Relaxed structures from a DFT study of CH3CN adsorbed on Al/Co-terminated CoAl(110)

They can include metastable forms and reference structures, such as a clean host or a free molecule. Learned potentials proposed many of the starting structures, and made any amorphous part.

A slab (Al32C2Co32H3N), relaxed in rev-vdW-DF2 with the first 32 atoms held:
70
Lattice="9.8332 0 0 -3.2777 9.2708 0 0 0 22.5" pbc="T T F"
Al 0 0 6
Co 2.458 0 6
Al 4.917 0 6
Co 7.375 0 6
Co -0.819 2.318 6
Al 1.639 2.318 6
Co 4.097 2.318 6
Al 6.555 2.318 6
Al -1.639 4.635 6
Co 0.819 4.635 6
Al 3.278 4.635 6
Co 5.736 4.635 6
Co -2.458 6.953 6
Al 0 6.953 6
Co 2.458 6.953 6
Al 4.917 6.953 6
Co 0.819 1.159 8.007
Al 3.278 1.159 8.007
Co 5.736 1.159 8.007
Al 8.194 1.159 8.007
Al 0 3.477 8.007
Co 2.458 3.477 8.007
Al 4.917 3.477 8.007
Co 7.375 3.477 8.007
Co -0.819 5.794 8.007
Al 1.639 5.794 8.007
Co 4.097 5.794 8.007
Al 6.555 5.794 8.007
Al -1.639 8.112 8.007
Co 0.819 8.112 8.007
Al 3.278 8.112 8.007
Co 5.736 8.112 8.007
Al 0.005 0 9.985
Co 7.368 0.012 9.996
Al 1.657 2.305 10.013
Co 4.112 2.313 9.994
Al 6.56 2.324 10.046
Co 9.009 2.32 10.01
Al -1.636 4.634 9.988
Co 0.816 4.639 10.01
Al 3.28 4.631 9.985
Co 5.753 4.639 10.035
Al -0.005 6.946 10.046
Co 7.377 6.936 10.035
Co 2.445 6.955 9.996
Al 4.898 6.966 10.019
Co -0.81 9.259 9.994
Al 1.641 9.269 10.012
Co 0.815 1.104 11.921
Co 2.509 3.499 11.921
Co 4.018 5.755 11.917
Co 5.747 8.2 11.917
Co 5.721 1.136 11.957
Co 7.491 3.559 12.023
Co -0.859 5.657 12.023
Co 0.836 8.134 11.957
Al 3.26 1.171 12.132
Al 8.184 1.187 12.139
Al 0.125 3.388 12.066
Al 4.942 3.47 12.121
Al 1.609 5.794 12.139
Al -1.624 8.09 12.121
Al 3.301 8.096 12.133
Al 6.354 5.937 12.168
N 7.559 5.085 13.295
C -1.226 4.343 13.544
H 0.168 3.355 14.882
C -0.727 3.99 14.919
H 8.314 3.452 15.464
H -0.482 4.915 15.463

A slab (Al32C2Co32H3N), relaxed in rev-vdW-DF2 with the first 32 atoms held:
70
Lattice="9.8332 0 0 -3.2777 9.2708 0 0 0 22.5" pbc="T T F"
Al 0 0 6
Co 2.458 0 6
Al 4.917 0 6
Co 7.375 0 6
Co -0.819 2.318 6
Al 1.639 2.318 6
Co 4.097 2.318 6
Al 6.555 2.318 6
Al -1.639 4.635 6
Co 0.819 4.635 6
Al 3.278 4.635 6
Co 5.736 4.635 6
Co -2.458 6.953 6
Al 0 6.953 6
Co 2.458 6.953 6
Al 4.917 6.953 6
Co 0.819 1.159 8.007
Al 3.278 1.159 8.007
Co 5.736 1.159 8.007
Al 8.194 1.159 8.007
Al 0 3.477 8.007
Co 2.458 3.477 8.007
Al 4.917 3.477 8.007
Co 7.375 3.477 8.007
Co -0.819 5.794 8.007
Al 1.639 5.794 8.007
Co 4.097 5.794 8.007
Al 6.555 5.794 8.007
Al -1.639 8.112 8.007
Co 0.819 8.112 8.007
Al 3.278 8.112 8.007
Co 5.736 8.112 8.007
Co 2.452 0.012 9.996
Al 4.921 0 9.985
Co -0.805 2.313 9.994
Al 1.644 2.324 10.046
Co 4.092 2.32 10.01
Al 6.574 2.305 10.013
Al -1.637 4.631 9.985
Co 0.836 4.639 10.035
Al 3.28 4.634 9.988
Co 5.732 4.639 10.01
Co 2.46 6.936 10.035
Al 4.912 6.946 10.046
Al -0.019 6.966 10.019
Co 7.362 6.955 9.996
Al -3.276 9.27 10.012
Co 4.107 9.259 9.994
Co 5.731 1.104 11.921
Co 7.425 3.5 11.921
Co -0.899 5.755 11.916
Co 0.83 8.2 11.916
Co 0.804 1.136 11.956
Co 2.574 3.559 12.023
Co 4.058 5.658 12.023
Co 5.752 8.134 11.957
Al 3.268 1.188 12.139
Al 8.177 1.171 12.132
Al 5.042 3.388 12.066
Al 0.026 3.47 12.121
Al 6.525 5.794 12.139
Al -1.616 8.096 12.133
Al 3.292 8.09 12.121
Al 1.437 5.937 12.168
N 2.642 5.085 13.295
C 3.69 4.343 13.543
H 5.084 3.355 14.883
C 4.188 3.99 14.919
H 3.396 3.453 15.464
H 4.433 4.916 15.463
